Relaxed structures from a DFT study of an adlayer of atomic O on Ru(10-15)

They can include metastable forms and reference structures, such as a clean host or a free molecule. Learned potentials proposed many of the starting structures, and made any amorphous part.

A slab (O24Ru80), relaxed in rev-vdW-DF2 with the first 40 atoms held:
104
Lattice="12.5651 0 0 -1.1695 10.7792 0 0 0 22.5" pbc="T T F"
Ru 6.883 0.747 6
Ru 6.591 3.442 6
Ru 6.299 6.136 6
Ru 6.006 8.831 6
Ru 0.308 0.034 6.134
Ru 0.016 2.728 6.134
Ru -0.276 5.423 6.134
Ru -0.569 8.118 6.134
Ru 4.544 1.856 6.804
Ru 4.252 4.551 6.804
Ru 3.96 7.246 6.804
Ru 3.667 9.941 6.804
Ru 10.535 1.143 6.937
Ru 10.242 3.838 6.937
Ru 9.95 6.533 6.937
Ru 9.657 9.227 6.937
Ru 2.498 0.271 7.607
Ru 2.205 2.966 7.607
Ru 1.913 5.661 7.607
Ru 1.621 8.355 7.607
Ru 8.196 2.252 7.741
Ru 7.903 4.947 7.741
Ru 7.611 7.642 7.741
Ru 7.318 10.337 7.741
Ru 0.159 1.381 8.411
Ru -0.134 4.075 8.411
Ru -0.426 6.77 8.411
Ru -0.718 9.465 8.411
Ru 6.149 0.667 8.544
Ru 5.857 3.362 8.544
Ru 5.564 6.057 8.544
Ru 5.272 8.752 8.544
Ru 10.385 2.49 9.214
Ru 10.092 5.185 9.214
Ru 9.8 7.88 9.214
Ru 9.508 10.574 9.214
Ru 3.81 1.777 9.348
Ru 3.518 4.471 9.348
Ru 3.225 7.166 9.348
Ru 2.933 9.861 9.348
Ru 8.35 0.902 10.002
Ru 8.057 3.603 10.002
Ru 7.765 6.291 10.001
Ru 7.473 8.994 10.002
Ru 1.699 0.187 10.175
Ru 1.408 2.876 10.173
Ru 1.114 5.576 10.173
Ru 0.822 8.266 10.174
Ru 6.001 2.018 10.779
Ru 5.679 4.703 10.791
Ru 5.415 7.407 10.778
Ru 5.094 10.093 10.791
Ru 11.958 1.297 10.933
Ru 11.666 3.993 10.93
Ru 11.372 6.686 10.933
Ru 11.081 9.383 10.931
Ru 4.041 0.513 11.561
Ru 3.763 3.061 11.562
Ru 3.457 5.904 11.562
Ru 3.179 8.45 11.562
Ru 9.572 2.401 11.704
Ru 9.283 5.095 11.706
Ru 8.987 7.791 11.706
Ru 8.698 10.484 11.706
Ru 7.59 0.825 12.553
Ru 7.3 3.517 12.555
Ru 7.005 6.215 12.553
Ru 6.716 8.907 12.554
Ru 1.222 1.495 12.683
Ru 0.935 4.191 12.676
Ru 0.636 6.884 12.683
Ru 0.349 9.579 12.675
O 2.977 4.413 12.83
O 2.392 9.803 12.83
O 3.248 1.715 12.967
O 2.662 7.105 12.967
Ru 5.209 1.928 13.63
O 9.777 2.422 13.592
Ru 4.907 4.622 13.584
O 9.483 5.119 13.594
Ru 4.624 7.317 13.629
O 9.191 7.811 13.594
Ru 4.322 10.012 13.584
O 8.899 10.509 13.594
Ru 11.642 2.627 13.676
Ru 11.348 5.319 13.679
Ru 11.055 8.016 13.677
Ru 10.764 10.709 13.679
O 7.128 2.137 13.972
O 6.828 4.832 13.961
O 6.543 7.526 13.971
O 6.244 10.221 13.961
O 1.341 0.141 14.103
O 1.049 2.844 14.103
O 0.756 5.531 14.103
O 0.462 8.233 14.103
O 4.957 0.524 14.882
O 4.662 3.246 14.882
O 4.372 5.914 14.882
O 4.077 8.636 14.881
O 11.705 1.27 15.032
O 11.406 3.963 15.033
O 11.119 6.659 15.033
O 10.822 9.352 15.033

A slab (O28Ru80), relaxed in rev-vdW-DF2 with the first 40 atoms held:
108
Lattice="12.5651 0 0 -1.1695 10.7792 0 0 0 22.5" pbc="T T F"
Ru 6.883 0.747 6
Ru 6.591 3.442 6
Ru 6.299 6.136 6
Ru 6.006 8.831 6
Ru 0.308 0.034 6.134
Ru 0.016 2.728 6.134
Ru -0.276 5.423 6.134
Ru -0.569 8.118 6.134
Ru 4.544 1.856 6.804
Ru 4.252 4.551 6.804
Ru 3.96 7.246 6.804
Ru 3.667 9.941 6.804
Ru 10.535 1.143 6.937
Ru 10.242 3.838 6.937
Ru 9.95 6.533 6.937
Ru 9.657 9.227 6.937
Ru 2.498 0.271 7.607
Ru 2.205 2.966 7.607
Ru 1.913 5.661 7.607
Ru 1.621 8.355 7.607
Ru 8.196 2.252 7.741
Ru 7.903 4.947 7.741
Ru 7.611 7.642 7.741
Ru 7.318 10.337 7.741
Ru 0.159 1.381 8.411
Ru -0.134 4.075 8.411
Ru -0.426 6.77 8.411
Ru -0.718 9.465 8.411
Ru 6.149 0.667 8.544
Ru 5.857 3.362 8.544
Ru 5.564 6.057 8.544
Ru 5.272 8.752 8.544
Ru 10.385 2.49 9.214
Ru 10.092 5.185 9.214
Ru 9.8 7.88 9.214
Ru 9.508 10.574 9.214
Ru 3.81 1.777 9.348
Ru 3.518 4.471 9.348
Ru 3.225 7.166 9.348
Ru 2.933 9.861 9.348
Ru 8.306 0.903 10.042
Ru 8.028 3.593 10.02
Ru 7.725 6.29 10.023
Ru 7.44 8.986 10.014
Ru 1.755 0.195 10.127
Ru 1.468 2.889 10.127
Ru 1.169 5.581 10.13
Ru 0.886 8.276 10.134
Ru 5.932 2.034 10.733
Ru 5.667 4.658 10.713
Ru 5.336 7.444 10.728
Ru 5.082 10.059 10.72
Ru 11.911 1.292 10.86
Ru 11.699 4 10.926
Ru 11.118 9.388 10.931
Ru 11.406 6.69 11.006
Ru 4.028 0.408 11.588
Ru 3.697 3.152 11.598
Ru 3.527 5.739 11.623
Ru 3.133 8.619 11.62
Ru 9.679 2.429 11.712
Ru 9.375 5.101 11.725
Ru 9.078 7.809 11.725
Ru 8.799 10.481 11.711
Ru 1.836 1.544 12.63
Ru 1.325 4.334 12.568
Ru 0.972 6.93 12.647
Ru 0.741 9.575 12.581
O -0.101 1.348 12.744
Ru 6.25 6.131 12.723
Ru 6.912 0.747 12.755
Ru 6.604 3.436 12.867
Ru 5.98 8.834 12.858
O 8.135 2.25 13.016
O 7.785 4.967 13.009
O 3.022 7.118 13.009
O 7.482 7.614 12.993
O 7.247 10.301 13.011
O 3.774 1.765 13.101
O 3.338 4.464 13.158
O 2.804 9.884 13.159
O 10.395 2.506 13.501
O 9.984 5.123 13.533
O 9.67 7.902 13.536
O 9.509 10.572 13.506
Ru 11.767 5.371 13.727
Ru 11.472 8.064 13.7
O 1.602 0.142 14.038
O 1.305 2.912 13.996
O 1.182 5.58 14.077
O 0.873 8.299 14.064
Ru 11.969 2.752 14.296
Ru 11.094 10.663 14.31
Ru 4.788 4.627 14.515
Ru 4.461 7.287 14.454
Ru 5.09 2.019 14.643
Ru 4.182 9.903 14.631
O 6.58 0.697 14.716
O 5.948 6.123 14.799
O 6.385 3.457 14.914
O 5.744 8.769 14.903
O 11.601 6.721 15.04
O 4.271 0.481 15.422
O 11.782 4.186 15.363
O 11.225 9.216 15.356
O 3.956 3.307 15.528
O 3.348 8.38 15.472
O 12.04 1.315 15.56

A slab (O28Ru80), relaxed in rev-vdW-DF2 with the first 40 atoms held:
108
Lattice="12.5651 0 0 -1.1695 10.7792 0 0 0 22.5" pbc="T T F"
Ru 6.883 0.747 6
Ru 6.591 3.442 6
Ru 6.299 6.136 6
Ru 6.006 8.831 6
Ru 0.308 0.034 6.134
Ru 0.016 2.728 6.134
Ru -0.276 5.423 6.134
Ru -0.569 8.118 6.134
Ru 4.544 1.856 6.804
Ru 4.252 4.551 6.804
Ru 3.96 7.246 6.804
Ru 3.667 9.941 6.804
Ru 10.535 1.143 6.937
Ru 10.242 3.838 6.937
Ru 9.95 6.533 6.937
Ru 9.657 9.227 6.937
Ru 2.498 0.271 7.607
Ru 2.205 2.966 7.607
Ru 1.913 5.661 7.607
Ru 1.621 8.355 7.607
Ru 8.196 2.252 7.741
Ru 7.903 4.947 7.741
Ru 7.611 7.642 7.741
Ru 7.318 10.337 7.741
Ru 0.159 1.381 8.411
Ru -0.134 4.075 8.411
Ru -0.426 6.77 8.411
Ru -0.718 9.465 8.411
Ru 6.149 0.667 8.544
Ru 5.857 3.362 8.544
Ru 5.564 6.057 8.544
Ru 5.272 8.752 8.544
Ru 10.385 2.49 9.214
Ru 10.092 5.185 9.214
Ru 9.8 7.88 9.214
Ru 9.508 10.574 9.214
Ru 3.81 1.777 9.348
Ru 3.518 4.471 9.348
Ru 3.225 7.166 9.348
Ru 2.933 9.861 9.348
Ru 8.012 3.599 10.043
Ru 7.723 6.291 10.032
Ru 7.44 8.988 10.013
Ru 1.759 0.193 10.123
Ru 8.309 0.909 10.052
Ru 1.472 2.88 10.148
Ru 1.177 5.585 10.106
Ru 0.889 8.279 10.127
Ru 5.664 4.695 10.745
Ru 5.344 7.377 10.744
Ru 5.076 10.096 10.727
Ru 5.946 2.016 10.753
Ru 11.905 1.295 10.872
Ru 11.67 4.013 10.903
Ru 11.381 6.668 10.983
Ru 11.097 9.394 10.975
Ru 3.987 0.389 11.571
Ru 3.652 3.181 11.58
Ru 3.401 5.751 11.6
Ru 9.686 2.473 11.693
Ru 9.421 5.131 11.69
Ru 9.051 7.825 11.714
Ru 3.171 8.576 11.666
Ru 8.78 10.504 11.72
Ru 1.324 4.156 12.515
Ru 1.006 7.029 12.506
Ru 0.77 9.589 12.565
Ru 1.822 1.58 12.656
Ru 7.003 0.772 12.79
O -0.129 1.36 12.773
Ru 6.813 3.454 12.838
Ru 6.391 6.07 12.8
Ru 5.925 8.818 12.817
O 7.456 7.655 12.991
O 7.247 10.227 13.023
O 3.783 1.77 13.073
O 8.317 2.191 13.107
O 8.066 5.003 13.1
O 3.058 7.117 13.073
O 3.375 4.448 13.162
O 2.803 9.87 13.166
O 10.525 3.237 13.413
O 9.583 8.023 13.496
Ru 11.421 8.057 13.542
O 10.579 0.001 13.557
Ru 11.439 5.027 13.689
O 0.759 5.534 13.77
O 1.59 0.136 14.033
O 0.783 8.238 14.027
O 1.291 2.896 14.098
Ru 11.07 10.586 14.236
Ru 11.98 2.559 14.451
Ru 5.163 1.938 14.563
Ru 4.83 4.59 14.563
Ru 4.481 7.321 14.587
Ru 4.217 9.947 14.617
O 11.208 6.515 14.73
O 6.682 0.689 14.757
O 6.434 3.434 14.811
O 6.058 6.114 14.77
O 5.769 8.775 14.882
O 11.16 9.129 15.259
O 11.554 4.107 15.42
O 4.335 0.486 15.47
O 4.033 3.147 15.482
O 3.695 5.83 15.452
O 3.373 8.525 15.547
O 11.908 1.196 15.656

A slab (O29Ru80), relaxed in rev-vdW-DF2 with the first 40 atoms held:
109
Lattice="12.5651 0 0 -1.1695 10.7792 0 0 0 22.5" pbc="T T F"
Ru 6.883 0.747 6
Ru 6.591 3.442 6
Ru 6.299 6.136 6
Ru 6.006 8.831 6
Ru 0.308 0.034 6.134
Ru 0.016 2.728 6.134
Ru -0.276 5.423 6.134
Ru -0.569 8.118 6.134
Ru 4.544 1.856 6.804
Ru 4.252 4.551 6.804
Ru 3.96 7.246 6.804
Ru 3.667 9.941 6.804
Ru 10.535 1.143 6.937
Ru 10.242 3.838 6.937
Ru 9.95 6.533 6.937
Ru 9.657 9.227 6.937
Ru 2.498 0.271 7.607
Ru 2.205 2.966 7.607
Ru 1.913 5.661 7.607
Ru 1.621 8.355 7.607
Ru 8.196 2.252 7.741
Ru 7.903 4.947 7.741
Ru 7.611 7.642 7.741
Ru 7.318 10.337 7.741
Ru 0.159 1.381 8.411
Ru -0.134 4.075 8.411
Ru -0.426 6.77 8.411
Ru -0.718 9.465 8.411
Ru 6.149 0.667 8.544
Ru 5.857 3.362 8.544
Ru 5.564 6.057 8.544
Ru 5.272 8.752 8.544
Ru 10.385 2.49 9.214
Ru 10.092 5.185 9.214
Ru 9.8 7.88 9.214
Ru 9.508 10.574 9.214
Ru 3.81 1.777 9.348
Ru 3.518 4.471 9.348
Ru 3.225 7.166 9.348
Ru 2.933 9.861 9.348
Ru 8.307 0.903 10.041
Ru 8.025 3.596 10.014
Ru 7.725 6.291 10.018
Ru 7.437 8.984 10.009
Ru 1.757 0.194 10.121
Ru 1.465 2.884 10.123
Ru 1.176 5.58 10.126
Ru 0.882 8.276 10.132
Ru 5.943 2.017 10.719
Ru 5.665 4.691 10.706
Ru 5.346 7.418 10.721
Ru 5.082 10.076 10.711
Ru 11.909 1.293 10.86
Ru 11.701 3.996 10.932
Ru 11.114 9.387 10.934
Ru 11.409 6.691 11.01
Ru 4.022 0.416 11.578
Ru 3.786 3.15 11.649
Ru 3.494 5.762 11.627
Ru 9.664 2.433 11.713
Ru 9.363 5.099 11.722
Ru 9.068 7.809 11.72
Ru 3.182 8.604 11.65
Ru 8.79 10.475 11.711
Ru 1.828 1.569 12.634
Ru 1.317 4.296 12.579
Ru 0.998 6.923 12.64
Ru 0.76 9.553 12.57
O -0.111 1.358 12.744
Ru 6.919 0.751 12.76
Ru 6.225 6.135 12.779
Ru 5.929 8.835 12.844
Ru 6.523 3.439 12.852
O 8.1 2.291 13.013
O 7.748 4.943 12.989
O 3.052 7.144 13.043
O 7.453 7.628 12.981
O 7.235 10.285 13.016
O 3.76 1.753 13.111
O 3.368 4.436 13.156
O 2.798 9.884 13.154
O 10.372 2.494 13.505
O 9.961 5.136 13.527
O 9.662 7.901 13.523
O 9.498 10.568 13.502
Ru 11.76 5.371 13.687
Ru 11.469 8.06 13.686
O 1.591 0.134 14.008
O 1.298 2.903 14.024
O 1.158 5.565 14.064
O 0.87 8.288 14.062
Ru 11.945 2.755 14.299
Ru 11.088 10.658 14.298
Ru 4.766 4.585 14.644
Ru 4.443 7.355 14.617
Ru 4.187 9.953 14.627
O 6.605 0.717 14.724
Ru 5.088 2.008 14.651
O 5.99 6.129 14.775
O 6.365 3.46 14.939
O 5.748 8.797 14.912
O 11.588 6.713 15.015
O 11.757 4.193 15.345
O 11.217 9.209 15.341
O 4.29 0.495 15.473
O 12.033 1.306 15.549
O 3.651 5.871 15.489
O 3.944 3.183 15.608
O 3.34 8.551 15.579
